Relaxed surfaces of Ag3Au3Ge10P12 (R3m)

Miller indices refer to the conventional cell with roughly a = 14.6 Å, c = 8.9 Å. A slab's termination, or an adsorbate's site, needn't be the most stable one. Unless it was free, the lattice is the bulk crystal's, which may come from another functional.

A (21-31) slab (9 Ag, 9 Au, 30 Ge and 36 P atoms), relaxed in r2SCAN with the first 28 atoms held:
84
Lattice="8.9621 0 0 0.0475 14.5864 0 0 0 26.5271" pbc="T T F"
Au 1.784 7.45 11.422
Ge 1.741 4.194 11.467
Ge 1.74 10.422 11.498
P 8.296 7.284 11.636
P 8.361 3.548 11.844
P 8.355 11.058 11.867
Ag 1.133 0.083 12.309
P 5.175 5.577 12.842
P 5.171 8.966 12.824
Ge 7.504 9.123 12.842
P 5.293 1.673 12.927
Ge 7.498 5.464 12.867
P 5.307 12.87 12.918
Ag 7.806 13.241 13.134
Au 7.742 1.57 13.177
P 2.168 3.539 13.798
P 2.402 7.274 13.801
P 2.181 11.049 13.834
Ge 4.501 3.632 13.925
Ge 4.505 10.926 13.91
Ge 3.851 14.564 13.902
Ge 4.744 7.268 14.549
Au 1.111 1.562 14.821
Ag 1.181 13.233 14.783
Ge 1.501 5.454 14.96
Ge 1.539 9.113 14.957
P 8.14 5.449 15.105
P 8.179 9.147 15.067
P 1.993 14.541 7.118
P 2.314 3.704 7.467
P 2.241 10.809 7.468
Ge 4.352 11.88 7.54
Ge 4.324 2.595 7.583
Au 4.244 14.533 7.791
P 8.276 5.429 8.31
P 8.393 9.116 8.346
P 8.049 1.696 8.53
Ge 1.417 1.81 8.473
Ge 1.425 12.731 8.51
P 8.056 12.853 8.528
Ag 4.903 7.32 8.805
Ag 1.703 5.636 9.032
Au 1.745 9.049 9.097
Ge 7.392 7.268 9.376
P 5.17 3.764 9.536
Ge 7.531 3.677 9.623
P 5.175 10.821 9.581
Ge 7.561 10.879 9.645
P 5.492 14.575 9.764
Ge 7.856 14.569 10.241
Ag 3.904 5.663 10.705
Au 3.953 9.01 10.692
P 2.132 1.865 10.772
Ge 4.459 1.879 10.758
P 2.136 12.748 10.809
Ge 4.468 12.723 10.772
P 5.302 0.014 15.748
Au 7.747 0.264 15.696
Ge 7.811 11.488 15.672
Ge 7.681 3.131 15.822
P 5.349 3.702 16.124
Ag 6.813 7.312 16.116
P 5.461 10.919 16.089
Au 4.539 8.834 16.874
Ag 4.545 5.915 17.028
Ge 4.518 12.86 17.027
Ge 4.498 1.736 17.071
P 2.169 1.779 17.052
P 2.224 12.818 17.058
P 2.091 5.527 17.233
P 2.188 9.059 17.22
P 8.549 0.183 18.04
P 8.315 10.924 18.017
P 8.12 3.579 18.129
Au 7.687 8.631 18.325
Ag 7.528 5.924 18.397
Ge 1.01 7.321 18.447
Ge 1.524 3.582 18.53
Ge 1.717 11.016 18.576
Ge 7.433 12.959 18.587
Ge 1.939 14.578 18.696
P 5.233 1.144 19.237
P 5.286 13.505 19.214
Ge 7.603 1.745 19.572

A (21-31) slab (9 Ag, 9 Au, 30 Ge and 36 P atoms), relaxed in r2SCAN with the first 35 atoms held:
84
Lattice="8.9621 0 0 0.0475 14.5864 0 0 0 27.9531" pbc="T T F"
Au 1.784 7.45 11.422
Ge 1.741 4.194 11.467
Ge 1.74 10.422 11.498
P 8.296 7.284 11.636
P 8.361 3.548 11.844
P 8.355 11.058 11.867
Ag 1.133 0.083 12.309
P 5.175 5.577 12.842
P 5.171 8.966 12.824
Ge 7.504 9.123 12.842
P 5.293 1.673 12.927
Ge 7.498 5.464 12.867
P 5.307 12.87 12.918
Ag 7.806 13.241 13.134
Au 7.742 1.57 13.177
P 2.168 3.539 13.798
P 2.402 7.274 13.801
P 2.181 11.049 13.834
Ge 4.501 3.632 13.925
Ge 4.505 10.926 13.91
Ge 3.851 14.564 13.902
Ge 4.744 7.268 14.549
Au 1.111 1.562 14.821
Ag 1.181 13.233 14.783
Ge 1.501 5.454 14.96
Ge 1.539 9.113 14.957
P 8.14 5.449 15.105
P 8.179 9.147 15.067
Au 7.742 0.137 15.644
Ge 7.699 3.109 15.72
Ge 7.747 11.468 15.689
P 5.34 14.558 15.858
P 5.352 3.745 16.089
P 5.405 10.822 16.066
Ag 7.14 7.357 16.531
P 1.956 14.534 7.132
P 2.14 10.763 7.534
Ge 4.271 2.636 7.649
P 2.254 3.731 7.552
Ge 4.256 11.837 7.598
Au 4.199 14.531 7.813
P 8.271 5.496 8.426
P 8.262 9.011 8.429
Ge 1.389 1.795 8.504
Ge 1.378 12.727 8.534
P 8.012 12.838 8.546
P 8.029 1.677 8.551
Au 1.643 8.991 9.15
Ag 1.755 5.645 9.181
Ge 7.104 7.194 9.537
Ge 7.527 3.671 9.623
P 5.172 3.812 9.576
P 5.131 10.807 9.625
Ge 7.519 10.854 9.656
P 5.473 14.584 9.766
Ag 4.539 6.207 10.318
Ge 7.828 14.553 10.259
Au 3.954 8.933 10.612
P 2.127 1.858 10.795
Ge 4.451 1.899 10.762
Ge 4.44 12.737 10.779
P 2.112 12.759 10.827
Au 4.553 8.712 16.769
P 2.127 1.744 17.04
Ag 4.622 5.923 16.992
Ge 4.459 1.821 17.08
Ge 4.523 12.727 17.116
P 2.206 12.798 17.066
P 2.156 5.504 17.227
P 2.222 9.036 17.218
P 8.282 3.659 18.094
P 8.39 10.893 18.062
P 8.35 14.55 18.097
Ge 1.657 3.555 18.547
Ge 1.216 7.29 18.554
Ge 1.764 10.992 18.579
Ag 7.705 5.933 18.74
Au 7.947 8.647 18.691
Ge 1.849 14.561 18.686
Ge 7.198 1.837 18.877
Ge 7.285 12.683 18.919
P 5.023 2.229 19.339
P 5.106 12.287 19.361
Ag 4.417 14.55 19.808

A (10-10) slab (9 Ag, 9 Au, 30 Ge and 36 P atoms), relaxed in r2SCAN with the first 28 atoms held:
84
Lattice="8.9145 0 0 0 14.6447 0 0 0 26.6179" pbc="T T F"
P 5.085 5.445 11.428
P 5.085 9.2 11.428
Ge 7.419 5.488 11.542
Ge 7.419 9.156 11.542
Au 7.278 1.426 11.791
Au 7.278 13.218 11.791
Ge 1.686 7.322 11.967
Ge 0.839 0 12.615
Ge 1.476 3.649 12.625
Ge 1.476 10.996 12.625
P 8.056 3.572 12.72
P 8.269 7.322 12.691
P 8.056 11.073 12.72
Ag 4.875 1.43 13.44
Ag 4.875 13.214 13.44
P 2.311 1.706 13.599
P 2.311 12.939 13.599
Ge 4.448 5.507 13.677
P 2.113 5.628 13.696
P 2.113 9.017 13.696
Ge 4.448 9.137 13.677
Au 7.278 0 14.262
P 5.298 3.595 14.69
P 5.298 11.05 14.69
P 5.283 7.322 14.872
Ge 7.629 4.222 15.052
Ge 7.629 10.422 15.052
Ag 7.846 7.322 15.19
Ge 4.415 1.752 7.241
Ge 4.415 12.893 7.241
P 2.106 1.128 7.268
P 2.106 13.516 7.268
Ge 7.776 0 7.841
Ge 7.496 3.58 7.993
Ge 7.496 11.065 7.993
Ge 6.886 7.322 8.094
Au 4.57 5.959 8.208
Au 4.57 8.686 8.208
P 5.429 0 8.33
P 5.125 3.651 8.439
P 5.125 10.994 8.439
P 8.062 5.547 9.287
P 8.062 9.097 9.287
Ge 1.461 1.715 9.477
P 8.047 1.772 9.494
Ag 1.609 5.876 9.469
Ag 1.609 8.769 9.469
Ge 1.461 12.929 9.477
P 8.047 12.873 9.494
P 2.336 3.663 10.421
P 2.336 10.982 10.421
Au 3.792 7.322 10.5
Ge 4.672 3.099 10.741
Ge 4.672 11.546 10.741
P 2.319 0 10.751
Ag 4.877 0 10.885
P 8.04 1.864 15.726
P 8.04 12.78 15.726
Ge 1.461 1.849 15.759
Au 0.886 5.447 15.823
Au 0.886 9.197 15.823
Ge 1.461 12.795 15.759
Ge 4.768 0 16.246
P 2.417 0 16.786
Ge 4.499 3.708 16.911
Ge 4.499 10.937 16.911
P 2.134 3.714 17.007
P 2.134 10.931 17.007
Ge 4.461 7.322 17.123
Au 2.021 7.322 17.372
Ag 7.6 5.522 17.531
Ag 7.6 9.123 17.531
P 5.034 1.705 17.967
Ge 7.361 1.811 18.047
Ge 7.361 12.834 18.047
P 5.034 12.94 17.967
P 5.205 5.463 18.249
P 5.205 9.182 18.249
Ag 1.371 0 18.952
Ge 1.337 2.644 19.051
P 8.188 3.671 19.136
P 8.188 10.973 19.136
Ge 1.337 12.001 19.051
P 7.919 0 19.387

A (01-12) slab (9 Ag, 9 Au, 30 Ge and 36 P atoms), relaxed in r2SCAN with the first 31 atoms held:
84
Lattice="8.9621 0 0 0 14.6447 0 0 0 26.6629" pbc="T T F"
Ag 7.758 0 11.053
P 8.127 5.445 11.405
P 8.127 9.2 11.405
Ge 1.498 5.507 11.55
Ge 1.498 9.137 11.55
Ag 1.133 1.43 11.874
Ag 1.133 13.214 11.874
Ge 4.695 7.322 11.998
Ge 3.803 0 12.582
Ge 4.495 3.673 12.603
Ge 4.495 10.971 12.603
P 2.172 3.595 12.688
P 2.349 7.322 12.734
P 2.172 11.05 12.688
Au 7.742 1.426 13.595
P 5.293 1.694 13.559
Ge 7.46 5.488 13.645
Ge 7.46 9.156 13.645
P 5.293 12.95 13.559
Au 7.742 13.218 13.595
P 5.137 5.616 13.713
P 5.137 9.028 13.713
Au 1.111 0 14.414
P 8.361 3.572 14.637
P 8.361 11.073 14.637
P 8.263 7.322 14.828
Ge 1.741 4.222 15.007
Ge 1.741 10.422 15.007
Ag 1.799 7.322 15.258
P 2.168 1.878 15.61
P 2.168 12.767 15.61
P 5.16 1.123 7.273
P 5.16 13.522 7.273
Ge 7.396 1.713 7.569
Ge 7.396 12.932 7.569
Ge 1.895 0 7.833
Ge 1.637 3.582 7.942
Ge 1.637 11.063 7.942
Ag 7.327 5.946 8.174
Ge 0.919 7.322 8.215
Ag 7.327 8.699 8.174
P 8.205 3.679 8.392
P 8.205 10.966 8.392
P 8.536 0 8.492
P 2.166 5.547 9.291
P 2.166 9.098 9.291
Ge 4.421 1.746 9.491
P 2.112 1.772 9.489
P 2.112 12.873 9.489
Ge 4.421 12.899 9.491
Au 4.57 5.901 9.554
Au 4.57 8.744 9.554
P 5.354 3.71 10.376
P 5.354 10.935 10.376
Au 6.837 7.322 10.484
P 5.274 0 10.726
Ge 7.704 3.098 10.711
Ge 7.704 11.546 10.711
Ge 4.506 1.867 15.743
Ge 4.506 12.777 15.743
Ag 3.894 5.505 15.842
Ag 3.894 9.14 15.842
Ge 7.818 0 16.279
P 5.457 0 16.766
Ge 7.619 3.717 16.893
Ge 7.619 10.927 16.893
P 5.244 3.735 16.979
P 5.244 10.91 16.979
Ge 7.231 7.322 17.087
Au 4.748 7.322 17.614
Au 1.839 5.91 17.74
Au 1.839 8.735 17.74
Ge 1.487 1.827 17.926
Ge 1.487 12.817 17.926
P 8.127 1.726 17.964
P 8.127 12.919 17.964
P 8.395 5.556 18.14
P 8.395 9.089 18.14
Ag 4.39 0 18.915
P 2.304 3.769 18.94
P 2.304 10.876 18.94
Ge 4.364 2.694 18.97
Ge 4.364 11.95 18.97
P 2.022 0 19.288

A (40-41) slab (12 Ag, 12 Au, 40 Ge and 48 P atoms), relaxed in r2SCAN with the first 56 atoms held:
112
Lattice="14.5865 0 0 7.2349 12.6658 0 0 0 24.9248" pbc="T T F"
P 14.627 4.36 10.187
P 11.041 10.538 10.187
P 18.117 10.516 10.218
P 1.758 1.02 10.287
P 12.955 1.012 10.264
P 7.304 10.747 10.264
P 5.662 1.115 10.41
P 9.051 1.097 10.394
P 10.853 4.327 10.421
P 3.777 4.363 10.41
P 5.442 7.315 10.394
P 9.14 7.278 10.421
Au 14.453 6.74 10.802
Ge 17.709 6.694 10.834
Au 13.021 9.207 10.802
Ag 15.936 9.25 10.777
Ge 14.597 12.057 10.834
Ge 11.481 6.664 10.856
Ge 3.705 0.03 11.084
Ge 10.998 0.016 11.064
Ge 1.863 3.202 11.084
Ge 12.791 3.205 11.059
Ge 5.468 9.542 11.064
Ge 9.127 9.517 11.059
Ag 8.672 3.379 11.43
Ag 7.236 5.854 11.43
Au 5.757 3.341 11.462
Ge 0.068 0.04 11.75
P 7.363 0.143 13.175
P 3.777 6.322 13.175
P 10.853 6.299 13.205
P 14.627 6.531 13.251
P 12.926 9.462 13.251
P 16.315 9.47 13.274
P 3.589 0.111 13.408
P 11.099 0.147 13.397
P 1.876 3.061 13.408
P 12.764 3.099 13.382
P 9.022 9.546 13.382
P 5.632 9.565 13.397
Ge 4.217 2.448 13.843
Au 7.189 2.523 13.79
Ge 10.445 2.478 13.822
Au 5.757 4.991 13.79
Ag 8.672 5.033 13.764
Ge 7.332 7.84 13.822
Ge 16.45 5.301 14.046
Ge 12.762 11.655 14.046
Ge 12.791 5.326 14.052
Ge 10.969 8.465 14.052
Ge 18.262 8.479 14.072
Ge 16.421 11.652 14.072
Ag 14.558 1.637 14.417
Ag 8.642 11.829 14.417
Au 20.314 11.791 14.449
Ge 14.626 8.489 14.737
P 3.808 2.211 6.864
P 16.6 5.502 6.962
P 13.011 11.685 6.962
P 11.05 2.089 7.055
P 12.701 5.573 7.052
P 11.138 8.265 7.052
P 18.132 8.501 7.136
P 7.295 8.559 7.055
P 16.375 11.528 7.136
P 7.379 2.261 7.22
P 5.623 5.286 7.22
P 9.086 5.274 7.213
Ag 1.991 1.156 7.946
Ge 14.69 4.848 7.902
Ge 11.496 10.352 7.902
Ge 18.47 10.721 7.872
Au 12.447 0.372 7.968
Ge 9.188 1.035 8.016
Ge 5.523 1.122 8.023
Ge 3.714 4.24 8.023
Ge 5.456 7.465 8.016
Au 6.497 10.624 7.968
Ge 11.005 4.218 8.073
Ge 9.121 7.464 8.073
Ag 16.117 7.619 8.393
Ag 14.609 10.216 8.393
Ge 7.354 4.268 8.537
Au 12.994 7.542 8.509
P 3.66 2.125 16.18
P 7.351 2.2 16.201
P 11.021 2.18 16.189
P 5.556 5.292 16.201
P 7.359 8.488 16.189
P 9.165 5.319 16.31
P 16.363 5.149 16.384
P 12.934 5.151 16.396
P 18.332 8.639 16.407
P 10.888 8.676 16.396
P 16.594 11.633 16.407
P 12.587 11.654 16.384
Ag 1.481 0.86 16.632
Au 13.061 0.896 16.586
Au 12.938 7.51 16.638
Au 7.256 10.897 16.586
Ag 16.105 7.586 16.739
Ag 14.575 10.222 16.739
Ge 18.941 10.994 16.661
Ge 14.653 3.497 16.816
Ge 10.304 10.988 16.816
Ge 5.503 1.188 17.311
Ge 9.187 1.187 17.311
Ge 3.762 4.189 17.311
Ge 5.587 7.388 17.311
Ge 10.967 4.214 17.404
Ge 9.099 7.433 17.404
Ge 7.345 4.264 17.557

A (0001) slab (12 Ag, 12 Au, 40 Ge and 48 P atoms), relaxed in r2SCAN with the first 56 atoms held:
112
Lattice="14.6447 0 0 7.3224 12.6827 0 0 0 24.802" pbc="T T F"
Ge 7.322 4.228 10.171
Au 13.218 7.632 10.668
Au 16.071 7.632 10.668
Au 14.645 10.102 10.668
Ge 5.507 1.062 10.809
Ge 9.137 1.062 10.809
Ge 3.673 4.238 10.809
Ge 10.971 4.238 10.809
Ge 5.488 7.382 10.809
Ge 9.156 7.382 10.809
Ge 14.645 3.58 11.018
Ge 10.422 10.893 11.018
Ge 18.867 10.893 11.018
Ag 1.43 0.826 11.236
Ag 13.214 0.826 11.236
Ag 7.322 11.031 11.236
P 12.95 5.309 11.446
P 16.339 5.309 11.446
P 11.073 8.561 11.446
P 18.217 8.561 11.446
P 12.767 11.496 11.446
P 16.522 11.496 11.446
P 7.322 2.258 11.644
P 5.616 5.212 11.644
P 9.028 5.212 11.644
P 3.595 2.076 11.659
P 11.05 2.076 11.659
P 7.322 8.531 11.659
Ge 14.645 8.455 13.143
Au 14.645 1.647 13.639
Au 8.749 11.859 13.639
Au 20.541 11.859 13.639
Ge 12.83 5.29 13.78
Ge 16.46 5.29 13.78
Ge 10.996 8.466 13.78
Ge 18.294 8.466 13.78
Ge 12.811 11.61 13.78
Ge 16.479 11.61 13.78
Ge 4.222 2.438 13.99
Ge 10.422 2.438 13.99
Ge 7.322 7.807 13.99
Ag 7.322 2.576 14.207
Ag 5.892 5.053 14.207
Ag 8.753 5.053 14.207
P 3.572 0.106 14.417
P 11.073 0.106 14.417
P 1.878 3.041 14.417
P 12.767 3.041 14.417
P 5.628 9.536 14.417
P 9.017 9.536 14.417
P 7.322 0.076 14.63
P 3.727 6.303 14.63
P 10.918 6.303 14.63
P 14.645 6.485 14.615
P 12.939 9.44 14.615
P 16.351 9.44 14.615
Ge 0 0 7.354
Ge 12.894 3.116 7.568
Ge 16.395 3.116 7.568
Ge 9.146 9.609 7.568
Ge 20.144 9.609 7.568
Ge 10.896 12.641 7.568
Ge 18.393 12.641 7.568
Au 5.681 3.28 8.254
Au 8.963 3.28 8.254
Au 7.322 6.123 8.254
Ge 11.687 6.748 8.275
Ge 17.602 6.748 8.275
Ge 14.645 11.87 8.275
Ag 14.645 6.713 8.415
Ag 13.136 9.326 8.415
Ag 16.153 9.326 8.415
P 5.602 0.903 8.474
P 9.043 0.903 8.474
P 3.583 4.4 8.474
P 11.062 4.4 8.474
P 5.303 7.38 8.474
P 9.342 7.38 8.474
P 1.794 1.036 8.695
P 12.851 1.036 8.695
P 14.645 4.215 8.699
P 7.322 10.611 8.695
P 10.973 10.575 8.699
P 18.317 10.575 8.699
Au 5.876 3.392 16.611
Au 8.769 3.392 16.611
Au 7.322 5.898 16.611
Ge 12.793 3.256 16.8
Ge 16.496 3.256 16.8
Ge 9.216 9.451 16.8
Ge 20.073 9.451 16.8
Ge 11.068 12.658 16.8
Ge 18.221 12.658 16.8
Ge 0 0 16.939
Ag 14.645 6.343 17.003
Ge 11.182 6.456 17.008
Ge 18.108 6.456 17.008
Ag 12.816 9.511 17.003
Ag 16.474 9.511 17.003
Ge 14.645 12.454 17.008
P 1.878 1.084 17.683
P 12.766 1.084 17.683
P 5.548 1.194 17.692
P 9.097 1.194 17.692
P 3.808 4.208 17.692
P 10.837 4.208 17.692
P 5.582 7.281 17.692
P 9.063 7.281 17.692
P 7.322 10.514 17.683
P 14.645 4.128 17.939
P 10.897 10.619 17.939
P 18.392 10.619 17.939

A (11-20) slab (12 Ag, 12 Au, 40 Ge and 48 P atoms), relaxed in r2SCAN:
112
Lattice="8.9145 0 0 -2.9715 16.9103 0 0 0 29.0447" pbc="T T F"
P 5.249 8.635 6.882
P 2.152 6.208 7.039
Ge -1.568 9.369 7.39
Ge 0.602 4.493 7.568
Ag 4.585 6.356 7.72
Au 0.618 10.374 7.707
Ge 1.524 0.728 8.649
P 5.194 11.834 8.712
P 2 16.02 8.661
P 2.185 3.07 8.77
P -0.781 7.548 8.816
Ge 1.582 7.339 8.916
Ge 4.619 9.621 8.873
P 8.093 1.175 8.98
Ag 4.594 3.809 9.081
Au 7.46 5.308 9.058
P 2.289 9.573 9.123
Ag -1.3 12.109 9.079
Au 1.204 13.907 9.318
Ge 4.213 16.037 9.263
Ge 4.713 6.084 10.407
Ge -1.23 14.5 10.363
P 5.343 2.12 10.779
Ge 1.594 4.081 10.787
Ge 4.519 12.589 10.771
P 5.296 14.776 10.838
Ge 1.455 16.877 10.794
P 8.166 3.966 10.857
P 2.351 6.304 10.908
Ge -1.449 8.411 10.891
P 5.138 8.409 10.893
P -0.515 10.533 10.863
P 2.188 12.43 10.856
P -0.879 16.833 10.874
Ge 7.663 1.632 11.354
Ge 1.818 10.113 11.469
Ge 4.51 3.1 12.71
Ge 7.497 5.221 12.705
P 5.163 5.367 12.681
Ge -1.423 11.563 12.727
Ge 1.535 13.719 12.704
P -0.813 13.817 12.669
P 2.183 3.051 12.819
P -0.586 7.388 12.803
P 5.162 11.58 12.81
P 2.335 15.901 12.765
Au 1.402 0.701 13.096
Ag 1.989 7.517 13.096
Au 4.323 9.283 13.061
Ag 4.89 16.018 13.06
Ag 7.929 1.567 14.522
P 5.373 1.922 14.522
P -0.569 4.067 14.522
Ge 1.757 4.788 14.522
Au 4.45 6.851 14.522
Ge 6.851 8.363 14.522
Ag 1.946 10.043 14.522
P -0.6 10.351 14.522
P 2.39 12.572 14.522
Ge 4.733 13.289 14.522
Au -1.743 15.117 14.522
Ge 0.896 16.883 14.522
Au 1.402 0.701 15.949
Ag 1.989 7.517 15.948
Au 4.323 9.283 15.984
Ag 4.89 16.018 15.985
P 2.183 3.051 16.226
P -0.586 7.388 16.242
P 5.162 11.58 16.235
Ge 4.51 3.1 16.335
Ge 7.497 5.221 16.34
Ge -1.423 11.563 16.318
Ge 1.535 13.719 16.341
P 2.335 15.901 16.28
P 5.163 5.367 16.364
P -0.813 13.817 16.376
Ge 1.818 10.113 17.575
Ge 7.663 1.632 17.691
P 2.351 6.304 18.137
P 8.166 3.966 18.188
Ge -1.449 8.411 18.153
P 5.138 8.409 18.152
P -0.515 10.533 18.181
P 2.188 12.43 18.189
P 5.296 14.776 18.207
P -0.879 16.833 18.17
P 5.343 2.12 18.266
Ge 1.594 4.081 18.257
Ge 4.519 12.589 18.274
Ge 1.455 16.877 18.25
Ge 4.713 6.084 18.638
Ge -1.23 14.5 18.682
Au 1.204 13.907 19.727
Ge 4.213 16.037 19.782
P 2.289 9.573 19.921
Ag 4.594 3.809 19.963
Au 7.46 5.308 19.987
Ag -1.3 12.109 19.965
P 8.093 1.175 20.065
Ge 1.582 7.339 20.129
P -0.781 7.548 20.229
Ge 4.619 9.621 20.172
P 2.185 3.07 20.274
P 5.194 11.834 20.332
Ge 1.524 0.728 20.396
P 2 16.02 20.384
Ag 4.585 6.356 21.324
Au 0.618 10.374 21.338
Ge 0.602 4.493 21.477
Ge -1.568 9.369 21.654
P 2.152 6.208 22.005
P 5.249 8.635 22.163
